Relaxed structures: ScPtPd2

One point defect at a time was put into ScPtPd2: Sc vacancy; Pd vacancy; Pt vacancy. The perfect cell has 32 atoms. Its lattice was held, and the atoms relaxed.

A neutral Sc vacancy in ScPtPd2 (P4/mmm), 32-atom cell, relaxed in r2SCAN:
{"group": "I4/mmm", "cell": {"a": 7.967, "c": 15.835}, "sites": [["Pd", "16n", 0, 0.2474, 0.1229], ["Pd", "16n", 0, 0.2504, 0.3748], ["Pt", "8f", 0.25, 0.25, 0.25], ["Pt", "8h", 0.2492, 0.2492, 0], ["Sc", "2b", 0, 0, 0.5], ["Sc", "4c", 0, 0.5, 0], ["Sc", "4d", 0, 0.5, 0.25], ["Sc", "4e", 0, 0, 0.2491]]}

A neutral Sc vacancy in ScPtPd2 (P4/mmm), 32-atom cell, relaxed in PBEsol:
{"group": "I4/mmm", "cell": {"a": 7.913, "c": 15.691}, "sites": [["Pd", "16n", 0, 0.2471, 0.1229], ["Pd", "16n", 0, 0.2506, 0.3751], ["Pt", "8f", 0.25, 0.25, 0.25], ["Pt", "8h", 0.2482, 0.2482, 0], ["Sc", "2b", 0, 0, 0.5], ["Sc", "4c", 0, 0.5, 0], ["Sc", "4d", 0, 0.5, 0.25], ["Sc", "4e", 0, 0, 0.2493]]}

A neutral Pd vacancy in ScPtPd2 (P4/mmm), 32-atom cell, relaxed in r2SCAN:
{"group": "Immm", "cell": {"a": 7.967, "b": 7.967, "c": 15.835}, "sites": [["Pd", "2b", 0, 0.5, 0.5], ["Pd", "2c", 0, 0, 0.5], ["Pd", "2d", 0, 0.5, 0], ["Pd", "4i", 0, 0, 0.2496], ["Pd", "4j", 0, 0.5, 0.2537], ["Pd", "8k", 0.25, 0.25, 0.25], ["Pd", "8n", 0.2454, 0.2471, 0], ["Pt", "8l", 0, 0.2509, 0.3759], ["Pt", "8l", 0, 0.2514, 0.1246], ["Sc", "8m", 0.2423, 0, 0.1224], ["Sc", "8m", 0.249, 0, 0.3742]]}

A neutral Pd vacancy in ScPtPd2 (P4/mmm), 32-atom cell, relaxed in PBEsol:
{"group": "Immm", "cell": {"a": 7.913, "b": 7.913, "c": 15.691}, "sites": [["Pd", "2b", 0, 0.5, 0.5], ["Pd", "2c", 0, 0, 0.5], ["Pd", "2d", 0, 0.5, 0], ["Pd", "4i", 0, 0, 0.2497], ["Pd", "4j", 0, 0.5, 0.2537], ["Pd", "8k", 0.25, 0.25, 0.25], ["Pd", "8n", 0.2458, 0.248, 0], ["Pt", "8l", 0, 0.251, 0.3759], ["Pt", "8l", 0, 0.2518, 0.1246], ["Sc", "8m", 0.242, 0, 0.1221], ["Sc", "8m", 0.2492, 0, 0.3743]]}

A neutral Pt vacancy in ScPtPd2 (P4/mmm), 32-atom cell, relaxed in r2SCAN:
{"group": "I4/mmm", "cell": {"a": 7.967, "c": 15.835}, "sites": [["Pd", "16n", 0, 0.2468, 0.3762], ["Pd", "16n", 0, 0.2511, 0.1244], ["Pt", "2a", 0, 0, 0], ["Pt", "4c", 0, 0.5, 0], ["Pt", "4d", 0, 0.5, 0.25], ["Pt", "4e", 0, 0, 0.2503], ["Sc", "8f", 0.25, 0.25, 0.25], ["Sc", "8h", 0.2479, 0.2479, 0.5]]}

A neutral Pt vacancy in ScPtPd2 (P4/mmm), 32-atom cell, relaxed in PBEsol:
{"group": "I4/mmm", "cell": {"a": 7.913, "c": 15.691}, "sites": [["Pd", "16n", 0, 0.2469, 0.1243], ["Pd", "16n", 0, 0.2511, 0.3758], ["Pt", "2b", 0, 0, 0.5], ["Pt", "4c", 0, 0.5, 0], ["Pt", "4d", 0, 0.5, 0.25], ["Pt", "4e", 0, 0, 0.2502], ["Sc", "8f", 0.25, 0.25, 0.25], ["Sc", "8h", 0.2468, 0.2468, 0]]}
